Relaxed structures: Pnma Ni3B(011) on Pbcn MgNb2O6(110)

2 cells of Ni3B(011) on 1 of MgNb2O6(110), with [100] along [001]; the film is strained by −2.4% and −2.7% in the plane and +3.4% along its normal. The learned potential PET-MAD placed the film on the substrate, for up to three pairs of terminations. DFT then relaxed up to 6 Å on each side of the interface, with the rest of the substrate held and the rest of the film rigid, and the same atoms of each slab alone.

The interface (32 B, 16 Mg, 32 Nb, 96 Ni and 96 O atoms), relaxed in r2SCAN+rVV10:
272
Lattice="5.0143 0 0 0 15.2552 0 0 0 50.4" pbc="T T F"
O 2.719 7.201 7.133
O 4.798 14.829 7.137
O 2.227 4.465 7.893
O 0.282 12.093 7.888
O 2.836 1.592 8.014
O 4.68 9.217 8.015
Mg 1.293 0.384 8.111
Nb 3.44 5.854 8.079
Mg 1.21 8.012 8.109
Nb 4.08 13.479 8.08
O 0.294 6.285 8.416
O 2.212 13.914 8.416
O 4.566 3.9 8.976
O 2.956 11.528 8.97
Nb 3.636 2.23 9.459
Nb 3.883 9.858 9.46
O 0.297 1.298 9.577
O 2.208 8.926 9.575
Nb 1.12 4.806 9.668
Nb 1.387 12.434 9.667
O 2.741 6.151 9.794
O 4.78 13.774 9.795
O 2.072 3.257 10.33
O 0.435 10.887 10.328
O 2.79 0.79 10.666
O 4.729 8.421 10.67
O 0.438 5.556 11.192
O 2.07 13.183 11.191
Nb 1.197 1.511 11.489
Mg 3.782 6.717 11.462
Nb 1.309 9.139 11.488
Mg 3.74 14.344 11.461
O 4.579 2.722 11.594
O 2.942 10.354 11.592
O 0.429 0.021 12.139
O 2.079 7.651 12.139
O 2.961 5.082 12.483
O 4.561 12.709 12.484
O 2.104 2.35 12.986
O 0.403 9.977 12.986
Nb 3.751 3.592 13.112
Nb 3.771 11.22 13.112
Mg 1.254 6.005 13.158
Mg 1.254 13.633 13.158
O 4.572 7.154 13.304
O 2.949 14.782 13.304
O 0.36 4.271 13.868
O 2.147 11.899 13.868
O 4.611 1.827 14.289
O 2.911 9.454 14.289
Nb 3.751 0.152 14.793
Nb 3.771 7.779 14.793
O 2.147 6.766 14.87
O 0.36 14.394 14.87
O 2.867 3.824 14.981
O 4.654 11.452 14.981
Nb 1.244 2.811 15.058
Nb 1.264 10.439 15.058
O 2.104 1.136 15.562
O 0.403 8.764 15.562
O 4.654 6.319 15.983
O 2.867 13.947 15.983
O 0.442 3.436 16.547
O 2.065 11.064 16.547
Mg 3.761 4.586 16.693
Nb 1.264 6.998 16.739
Mg 3.761 12.213 16.693
Nb 1.244 14.626 16.739
O 4.611 0.613 16.865
O 2.911 8.241 16.865
O 2.065 5.516 17.383
O 0.442 13.144 17.383
O 2.949 2.956 17.744
O 4.572 10.584 17.744
O 2.104 0.232 18.262
O 0.403 7.859 18.262
Nb 3.751 1.474 18.387
Mg 1.254 3.887 18.433
Nb 3.771 9.102 18.387
Mg 1.254 11.514 18.433
O 4.572 5.036 18.579
O 2.949 12.664 18.579
O 0.36 2.153 19.143
O 2.147 9.781 19.143
O 2.911 7.336 19.564
O 4.611 14.964 19.564
O 2.147 4.648 20.145
Nb 3.771 5.661 20.069
O 0.36 12.276 20.145
Nb 3.751 13.289 20.069
Nb 1.244 0.693 20.333
O 2.867 1.706 20.256
Nb 1.264 8.321 20.333
O 4.654 9.334 20.256
O 0.403 6.646 20.837
O 2.104 14.273 20.837
O 4.654 4.201 21.258
O 2.867 11.829 21.258
O 0.442 1.318 21.822
O 2.065 8.946 21.822
Mg 3.761 2.467 21.968
Nb 1.264 4.88 22.014
Mg 3.761 10.095 21.968
Nb 1.244 12.508 22.014
O 2.911 6.123 22.14
O 4.611 13.75 22.14
O 2.092 3.419 22.654
O 0.419 11.048 22.671
O 2.91 0.852 22.98
O 4.607 8.469 23.005
O 2.039 13.396 23.539
O 0.496 5.757 23.568
Nb 3.858 6.947 23.622
Nb 3.668 14.596 23.589
Mg 1.274 1.826 23.752
Mg 1.245 9.391 23.762
O 4.644 2.994 23.855
O 2.866 10.597 23.856
O 0.215 0.116 24.456
O 2.326 7.724 24.49
O 4.528 12.902 24.819
O 3.039 5.289 24.871
O 2.376 2.492 25.409
Nb 3.927 3.618 25.411
Nb 3.656 11.234 25.364
O 4.859 7.241 25.506
O 0.153 10.096 25.462
O 2.745 14.853 25.455
Nb 1.081 13.943 25.632
Nb 1.459 6.249 25.722
O 0.608 4.622 26.241
O 1.938 12.264 26.193
O 4.94 2.187 26.459
O 2.658 9.897 26.567
Mg 3.862 0.615 26.669
Mg 3.824 8.355 26.703
O 2.378 6.985 27.148
O 0.27 14.57 27.1
O 4.421 11.708 27.32
Nb 1.539 2.734 27.399
O 3.105 3.881 27.364
Nb 1.1 10.822 27.364
O 2.334 1.101 27.82
O 0.278 8.998 27.986
Ni 2.696 7.018 29.034
Ni 3.661 11.128 29.046
Ni 3.589 3.543 29.141
Ni 2.616 14.988 29.111
B 4.999 9.6 29.239
Ni 0.228 0.034 29.5
B 4.942 2.185 29.524
B 1.301 5.816 29.555
Ni 0.261 7.487 29.564
B 1.36 13.603 29.586
Ni 1.036 3.809 29.666
Ni 1.053 11.49 29.661
Ni 3.521 9.017 30.42
Ni 3.515 1.403 30.535
Ni 2.861 12.871 30.463
Ni 2.775 5.185 30.619
B 3.776 6.957 30.727
B 2.528 10.726 30.713
B 3.809 14.62 30.703
B 2.486 3.104 30.847
Ni 0.984 9.447 31
Ni 1.023 1.763 31.077
Ni 0.198 5.636 31.11
Ni 0.219 13.308 31.078
Ni 4.315 3.456 31.497
Ni 1.978 7.317 31.452
Ni 4.293 11.122 31.5
Ni 1.998 14.898 31.515
Ni 1.754 11.671 32.335
Ni 4.494 0.208 32.404
Ni 1.75 4.04 32.444
Ni 4.497 7.869 32.365
Ni 2.753 9.522 32.74
Ni 2.764 1.895 32.785
Ni 3.485 5.725 32.819
Ni 3.48 13.31 32.784
B 1.285 0.611 33.104
B 4.958 4.443 33.122
B 1.285 8.242 33.087
B 4.974 12.049 33.113
Ni 0.286 2.321 33.423
Ni 0.954 6.158 33.415
Ni 0.294 9.954 33.407
Ni 0.943 13.761 33.425
Ni 3.466 3.701 34.203
Ni 2.792 7.533 34.187
Ni 3.454 11.317 34.182
Ni 2.793 15.138 34.184
B 3.793 1.595 34.503
B 2.458 5.41 34.502
B 3.793 9.223 34.503
B 2.458 13.038 34.502
Ni 0.972 4.15 34.849
Ni 0.972 11.778 34.849
Ni 0.265 0.338 34.85
Ni 0.265 7.965 34.85
Ni 1.998 1.989 35.239
Ni 4.253 5.803 35.238
Ni 1.998 9.616 35.239
Ni 4.253 13.43 35.238
Ni 4.505 2.552 36.106
Ni 1.745 6.366 36.104
Ni 4.505 10.18 36.106
Ni 1.745 13.994 36.104
Ni 3.478 0.39 36.495
Ni 2.772 4.205 36.495
Ni 3.478 8.018 36.495
Ni 2.772 11.832 36.495
B 1.285 2.946 36.842
B 4.964 6.758 36.842
B 1.285 10.574 36.842
B 4.964 14.386 36.842
Ni 0.946 0.844 37.161
Ni 0.288 4.658 37.161
Ni 0.946 8.471 37.161
Ni 0.288 12.286 37.161
Ni 2.796 2.207 37.912
Ni 3.454 6.021 37.914
Ni 2.796 9.835 37.912
Ni 3.454 13.649 37.914
B 2.457 0.098 38.227
B 3.793 3.912 38.228
B 2.457 7.725 38.227
B 3.793 11.54 38.228
Ni 0.272 2.663 38.576
Ni 0.963 6.476 38.575
Ni 0.272 10.291 38.576
Ni 0.963 14.103 38.575
Ni 4.244 0.507 38.964
Ni 2.005 4.321 38.963
Ni 4.244 8.135 38.964
Ni 2.005 11.949 38.963
Ni 1.735 1.055 39.81
Ni 4.513 4.87 39.813
Ni 1.735 8.682 39.81
Ni 4.513 12.497 39.813
Ni 3.474 2.706 40.207
Ni 2.773 6.519 40.207
Ni 3.474 10.333 40.207
Ni 2.773 14.147 40.207
B 4.955 1.449 40.595
B 1.293 5.262 40.595
B 4.955 9.077 40.595
B 1.293 12.89 40.595
Ni 0.973 3.177 40.856
Ni 0.265 6.991 40.858
Ni 0.973 10.804 40.856
Ni 0.265 14.619 40.858
Ni 3.419 0.711 41.699
Ni 2.828 4.525 41.699
Ni 3.419 8.339 41.699
Ni 2.828 12.152 41.699
B 2.498 2.454 41.96
B 3.753 6.266 41.957
B 2.498 10.081 41.96
B 3.753 13.894 41.957
Ni 1.027 1.168 42.28
Ni 0.21 4.982 42.28
Ni 1.027 8.796 42.28
Ni 0.21 12.61 42.28
Ni 4.318 2.78 42.568
Ni 1.935 6.594 42.573
Ni 4.318 10.407 42.568
Ni 1.935 14.222 42.573
Ni 1.533 3.321 43.345
Ni 4.715 7.136 43.344
Ni 1.533 10.948 43.345
Ni 4.715 14.763 43.344

The strained slab of Pnma Ni3B(011) alone (32 B and 96 Ni atoms), relaxed in r2SCAN+rVV10:
128
Lattice="5.0143 0 0 0 15.2552 0 0 0 28" pbc="T T F"
Ni 3.567 3.391 6.881
Ni 2.81 7.207 6.881
Ni 3.567 11.02 6.882
Ni 2.81 14.834 6.882
B 4.973 2.154 7.279
B 1.404 5.969 7.279
B 4.973 9.782 7.279
B 1.404 13.595 7.278
Ni 0.34 0.029 7.423
Ni 1.022 3.843 7.423
Ni 0.34 7.657 7.423
Ni 1.022 11.47 7.423
Ni 3.503 1.366 8.241
Ni 2.875 5.18 8.239
Ni 3.503 8.994 8.24
Ni 2.874 12.808 8.241
B 2.516 3.125 8.53
B 3.861 6.939 8.53
B 2.516 10.752 8.531
B 3.861 14.566 8.531
Ni 1.075 1.812 8.819
Ni 0.287 5.626 8.819
Ni 1.075 9.439 8.819
Ni 0.288 13.253 8.819
Ni 4.342 3.461 9.264
Ni 2.035 7.275 9.264
Ni 4.342 11.088 9.264
Ni 2.035 14.902 9.265
Ni 4.564 0.229 10.153
Ni 1.812 4.043 10.152
Ni 4.564 7.856 10.152
Ni 1.813 11.67 10.153
Ni 2.826 1.883 10.531
Ni 3.55 5.697 10.531
Ni 2.826 9.511 10.531
Ni 3.551 13.325 10.531
B 1.352 0.61 10.875
B 0.011 4.423 10.875
B 1.352 8.237 10.874
B 0.011 12.051 10.875
Ni 0.354 2.323 11.175
Ni 1.008 6.137 11.175
Ni 0.354 9.95 11.175
Ni 1.008 13.765 11.175
Ni 3.519 3.696 11.948
Ni 2.858 7.51 11.947
Ni 3.519 11.323 11.948
Ni 2.858 15.137 11.947
B 3.856 1.592 12.26
B 2.521 5.406 12.259
B 3.856 9.219 12.26
B 2.521 13.034 12.259
Ni 0.328 0.334 12.607
Ni 1.035 4.147 12.606
Ni 0.328 7.961 12.607
Ni 1.035 11.774 12.606
Ni 2.061 1.985 12.996
Ni 4.316 5.799 12.995
Ni 2.061 9.613 12.996
Ni 4.316 13.427 12.995
Ni 4.568 2.548 13.863
Ni 1.808 6.362 13.861
Ni 4.568 10.176 13.863
Ni 1.808 13.99 13.861
Ni 3.541 0.387 14.252
Ni 2.835 4.201 14.252
Ni 3.541 8.014 14.252
Ni 2.835 11.829 14.252
B 1.348 2.942 14.599
B 0.013 6.755 14.599
B 1.348 10.57 14.599
B 0.013 14.382 14.599
Ni 1.01 0.84 14.918
Ni 0.352 4.654 14.918
Ni 1.01 8.468 14.918
Ni 0.352 12.282 14.918
Ni 2.859 2.203 15.669
Ni 3.517 6.018 15.671
Ni 2.859 9.831 15.669
Ni 3.517 13.645 15.671
B 2.52 0.094 15.984
B 3.856 3.908 15.985
B 2.52 7.721 15.984
B 3.856 11.536 15.985
Ni 0.335 2.659 16.333
Ni 1.026 6.472 16.332
Ni 0.335 10.287 16.333
Ni 1.026 14.1 16.332
Ni 4.308 0.503 16.721
Ni 2.069 4.317 16.72
Ni 4.308 8.131 16.721
Ni 2.069 11.945 16.72
Ni 1.798 1.051 17.567
Ni 4.577 4.866 17.57
Ni 1.798 8.679 17.567
Ni 4.577 12.493 17.57
Ni 3.537 2.702 17.964
Ni 2.837 6.515 17.964
Ni 3.537 10.329 17.964
Ni 2.837 14.143 17.964
B 0.004 1.445 18.352
B 1.356 5.259 18.352
B 0.004 9.073 18.352
B 1.356 12.886 18.352
Ni 1.036 3.173 18.613
Ni 0.328 6.988 18.615
Ni 1.036 10.801 18.613
Ni 0.328 14.615 18.615
Ni 3.483 0.707 19.456
Ni 2.891 4.521 19.456
Ni 3.483 8.335 19.456
Ni 2.891 12.149 19.456
B 2.561 2.45 19.717
B 3.816 6.262 19.714
B 2.561 10.077 19.717
B 3.816 13.89 19.714
Ni 1.091 1.164 20.037
Ni 0.273 4.978 20.037
Ni 1.091 8.792 20.037
Ni 0.273 12.606 20.037
Ni 4.381 2.776 20.324
Ni 1.998 6.59 20.33
Ni 4.381 10.404 20.324
Ni 1.998 14.218 20.33
Ni 1.597 3.317 21.102
Ni 4.779 7.132 21.101
Ni 1.597 10.945 21.102
Ni 4.779 14.759 21.101
